Relaxed structures: Fm-3m GeTe(100) on Pnma SrCaSi(001)

7 cells of GeTe(100) on 3 of SrCaSi(001), with [01-3] along [1-10]; the film is strained by +0.5% and −4.4% in the plane and +0.1% along its normal. The learned potential PET-MAD placed the film on the substrate, for up to three pairs of terminations. DFT then relaxed up to 6 Å on each side of the interface, with the rest of the substrate held and the rest of the film rigid, and the same atoms of each slab alone.

The interface (30 Ca, 56 Ge, 30 Si, 30 Sr and 56 Te atoms), relaxed in r2SCAN+rVV10:
202
Lattice="4.911 8.0662 0 -9.8219 8.0662 0 0 0 60.48" pbc="T T F"
Sr -1.227 3.732 7.924
Sr -6.138 11.798 7.924
Sr -1.227 11.798 7.924
Si -8.595 10.04 8.738
Si -3.684 10.04 8.738
Si 1.227 10.04 8.738
Ca -8.601 7.08 8.752
Ca -3.69 7.08 8.752
Ca 1.221 7.08 8.752
Ca -1.228 1.132 10.201
Ca -6.139 9.198 10.201
Ca -1.228 9.198 10.201
Si -6.144 6.144 10.356
Si -1.233 6.144 10.356
Si 3.678 6.144 10.356
Sr -3.684 3.935 11.135
Sr 1.227 3.935 11.135
Sr -3.684 12.001 11.135
Sr -8.592 7.945 12.417
Sr -3.681 7.945 12.417
Sr 1.23 7.945 12.417
Si -1.228 2.153 13.09
Si -6.139 10.219 13.09
Si -1.228 10.219 13.09
Ca -6.139 5.225 13.381
Ca -1.228 5.225 13.381
Ca -6.139 13.291 13.381
Ca 1.228 2.841 14.73
Ca -3.683 10.907 14.73
Ca 1.228 10.907 14.73
Si -3.683 5.913 15.021
Si 1.228 5.913 15.021
Si -3.683 13.979 15.021
Sr -6.139 8.239 15.689
Sr -1.228 8.239 15.689
Sr 3.683 8.239 15.689
Sr -1.228 4.206 16.975
Sr -6.139 12.272 16.975
Sr -1.228 12.272 16.975
Si -8.594 9.946 17.642
Si -3.683 9.946 17.642
Si 1.228 9.946 17.642
Ca -3.683 6.874 17.934
Ca 1.228 6.874 17.934
Ca -3.683 14.94 17.934
Ca -1.228 1.192 19.282
Ca -6.139 9.258 19.282
Ca -1.228 9.258 19.282
Si -6.139 6.186 19.574
Si -1.228 6.186 19.574
Si 3.683 6.186 19.574
Sr -3.683 3.86 20.241
Sr 1.228 3.86 20.241
Sr -3.683 11.926 20.241
Sr -8.594 7.893 21.528
Sr -3.683 7.893 21.528
Sr 1.228 7.893 21.528
Si -1.228 2.153 22.195
Si -6.139 10.219 22.195
Si -1.228 10.219 22.195
Ca -6.139 5.225 22.486
Ca -1.228 5.225 22.486
Ca -6.139 13.291 22.486
Ca 1.228 2.841 23.835
Ca -3.683 10.907 23.835
Ca 1.228 10.907 23.835
Si -3.683 5.913 24.127
Si 1.228 5.913 24.127
Si -3.683 13.979 24.127
Sr -6.142 8.205 24.798
Sr -1.227 8.216 24.799
Sr 3.686 8.264 24.841
Sr -6.151 12.169 25.992
Sr -1.218 12.169 26.001
Sr -1.221 4.068 26.058
Si -3.655 9.926 26.739
Si -8.631 9.956 26.794
Si 1.26 9.963 26.817
Ca -3.681 6.954 26.99
Ca 1.245 6.96 26.996
Ca -3.705 15.011 26.988
Si -6.172 6.052 28.35
Si 3.677 6.045 28.368
Si -1.21 6.097 28.381
Ca -1.18 9.119 28.519
Ca -6.162 9.151 28.463
Ca -1.184 1.012 28.823
Sr -3.681 12.054 29.142
Sr 1.257 4.107 29.236
Sr -3.701 4.191 29.21
Ge -6.45 7.045 30.613
Ge -5.673 13.806 30.738
Ge -1.134 6.39 30.823
Te -5.942 10.639 31.218
Te -1.565 3.593 31.554
Te -9.301 8.178 31.644
Te -0.335 9.418 31.59
Te -3.828 7.045 31.686
Ge -3.302 9.767 31.776
Te 1.707 6.025 31.854
Ge 2.41 8.726 31.854
Te -2.447 12.931 31.947
Ge 1.092 2.743 32.043
Ge -4.81 4.052 32.058
Ge -1.768 3.566 34.637
Ge -3.873 7.002 34.578
Ge -9.451 8.036 34.57
Te 2.508 8.82 34.606
Te -3.13 9.969 34.59
Te 1.113 3.042 34.741
Te -4.512 4.195 34.714
Ge 1.703 5.831 34.684
Te -1.012 6.497 34.746
Te -6.606 7.662 34.744
Ge -0.39 9.213 34.746
Te -5.234 13.409 34.733
Ge -5.965 10.418 34.819
Ge -2.548 12.855 34.766
Ge 1.106 3.042 37.674
Te -1.7 3.618 37.674
Ge -4.506 4.195 37.674
Te 1.808 5.923 37.674
Ge -0.998 6.499 37.674
Te -3.805 7.075 37.674
Ge -6.611 7.652 37.674
Te -9.417 8.228 37.674
Ge 2.509 8.804 37.674
Te -0.297 9.38 37.674
Ge -3.103 9.956 37.674
Te -5.909 10.532 37.674
Te -2.401 12.837 37.674
Ge -5.208 13.413 37.674
Te 1.106 3.042 40.65
Ge -1.7 3.618 40.65
Te -4.506 4.195 40.65
Ge 1.808 5.923 40.65
Te -0.998 6.499 40.65
Ge -3.805 7.075 40.65
Te -6.611 7.652 40.65
Ge -9.417 8.228 40.65
Te 2.509 8.804 40.65
Ge -0.297 9.38 40.65
Te -3.103 9.956 40.65
Ge -5.909 10.532 40.65
Ge -2.401 12.837 40.65
Te -5.208 13.413 40.65
Ge 1.106 3.042 43.626
Te -1.7 3.618 43.626
Ge -4.506 4.195 43.626
Te 1.808 5.923 43.626
Ge -0.998 6.499 43.626
Te -3.805 7.075 43.626
Ge -6.611 7.652 43.626
Te -9.417 8.228 43.626
Ge 2.509 8.804 43.626
Te -0.297 9.38 43.626
Ge -3.103 9.956 43.626
Te -5.909 10.532 43.626
Te -2.401 12.837 43.626
Ge -5.208 13.413 43.626
Te 1.106 3.042 46.602
Ge -1.7 3.618 46.602
Te -4.506 4.195 46.602
Ge 1.808 5.923 46.602
Te -0.998 6.499 46.602
Ge -3.805 7.075 46.602
Te -6.611 7.652 46.602
Ge -9.417 8.228 46.602
Te 2.509 8.804 46.602
Ge -0.297 9.38 46.602
Te -3.103 9.956 46.602
Ge -5.909 10.532 46.602
Ge -2.401 12.837 46.602
Te -5.208 13.413 46.602
Te -1.743 3.547 49.596
Te 1.765 5.852 49.596
Te -3.848 7.004 49.596
Te -9.46 8.157 49.596
Te -0.34 9.309 49.596
Te -5.952 10.461 49.596
Te -2.445 12.766 49.596
Ge 1.135 3.104 49.716
Ge -4.478 4.257 49.716
Ge -0.97 6.561 49.716
Ge -6.582 7.713 49.716
Ge 2.538 8.866 49.716
Ge -3.074 10.018 49.716
Ge -5.179 13.475 49.716
Ge -1.613 3.739 52.377
Ge 1.895 6.043 52.377
Ge -3.718 7.195 52.377
Ge -9.33 8.348 52.377
Ge -0.21 9.5 52.377
Ge -5.822 10.652 52.377
Ge -2.314 12.957 52.377
Te 1.041 2.946 52.589
Te -4.572 4.099 52.589
Te -1.064 6.403 52.589
Te -6.676 7.556 52.589
Te 2.444 8.708 52.589
Te -3.168 9.86 52.589
Te -5.273 13.317 52.589

The strained slab of Fm-3m GeTe(100) alone (56 Ge and 56 Te atoms), relaxed in r2SCAN+rVV10:
112
Lattice="4.911 8.0662 0 -9.8219 8.0662 0 0 0 34.56" pbc="T T F"
Te -1.729 3.599 6.805
Te 1.778 5.903 6.805
Te -3.835 7.055 6.804
Te -9.447 8.207 6.805
Te -0.326 9.361 6.804
Te -5.94 10.511 6.804
Te -2.432 12.816 6.804
Ge 0.963 2.865 7.065
Ge -4.649 4.019 7.064
Ge -1.142 6.323 7.064
Ge -6.754 7.474 7.064
Ge 2.366 8.627 7.064
Ge -3.246 9.779 7.063
Ge -5.351 13.235 7.064
Ge -1.796 3.489 9.656
Ge 1.712 5.794 9.656
Ge -3.901 6.947 9.655
Ge -9.513 8.099 9.656
Ge -0.393 9.251 9.655
Ge -6.005 10.404 9.656
Ge -2.497 12.708 9.656
Te 1.077 3.01 9.817
Te -4.535 4.162 9.817
Te -1.028 6.466 9.817
Te -6.64 7.619 9.817
Te 2.48 8.771 9.817
Te -3.132 9.924 9.816
Te -5.237 13.38 9.817
Ge 1.069 2.985 12.817
Te -1.737 3.561 12.817
Ge -4.543 4.137 12.817
Te 1.771 5.866 12.817
Ge -1.035 6.442 12.817
Te -3.842 7.018 12.817
Ge -6.648 7.594 12.817
Te -9.454 8.17 12.817
Ge 2.472 8.746 12.817
Te -0.334 9.323 12.817
Ge -3.14 9.899 12.817
Te -5.946 10.475 12.817
Te -2.439 12.78 12.817
Ge -5.245 13.356 12.817
Te 1.069 2.985 15.793
Ge -1.737 3.561 15.793
Te -4.543 4.137 15.793
Ge 1.771 5.866 15.793
Te -1.035 6.442 15.793
Ge -3.842 7.018 15.793
Te -6.648 7.594 15.793
Ge -9.454 8.17 15.793
Te 2.472 8.746 15.793
Ge -0.334 9.323 15.793
Te -3.14 9.899 15.793
Ge -5.946 10.475 15.793
Ge -2.439 12.78 15.793
Te -5.245 13.356 15.793
Ge 1.069 2.985 18.769
Te -1.737 3.561 18.769
Ge -4.543 4.137 18.769
Te 1.771 5.866 18.769
Ge -1.035 6.442 18.769
Te -3.842 7.018 18.769
Ge -6.648 7.594 18.769
Te -9.454 8.17 18.769
Ge 2.472 8.746 18.769
Te -0.334 9.323 18.769
Ge -3.14 9.899 18.769
Te -5.946 10.475 18.769
Te -2.439 12.78 18.769
Ge -5.245 13.356 18.769
Te 1.069 2.985 21.745
Ge -1.737 3.561 21.745
Te -4.543 4.137 21.745
Ge 1.771 5.866 21.745
Te -1.035 6.442 21.745
Ge -3.842 7.018 21.745
Te -6.648 7.594 21.745
Ge -9.454 8.17 21.745
Te 2.472 8.746 21.745
Ge -0.334 9.323 21.745
Te -3.14 9.899 21.745
Ge -5.946 10.475 21.745
Ge -2.439 12.78 21.745
Te -5.245 13.356 21.745
Te -1.78 3.49 24.739
Te 1.728 5.795 24.739
Te -3.885 6.947 24.739
Te -9.497 8.099 24.739
Te -0.377 9.252 24.739
Te -5.99 10.404 24.739
Te -2.482 12.709 24.739
Ge 1.098 3.047 24.859
Ge -4.515 4.199 24.859
Ge -1.007 6.504 24.859
Ge -6.619 7.656 24.859
Ge 2.501 8.809 24.859
Ge -3.111 9.961 24.859
Ge -5.216 13.418 24.859
Ge -1.65 3.681 27.52
Ge 1.858 5.986 27.52
Ge -3.755 7.138 27.52
Ge -9.367 8.29 27.52
Ge -0.247 9.443 27.52
Ge -5.859 10.595 27.52
Ge -2.352 12.9 27.52
Te 1.004 2.889 27.732
Te -4.609 4.041 27.732
Te -1.101 6.346 27.732
Te -6.713 7.498 27.732
Te 2.407 8.651 27.732
Te -3.206 9.803 27.732
Te -5.31 13.26 27.732
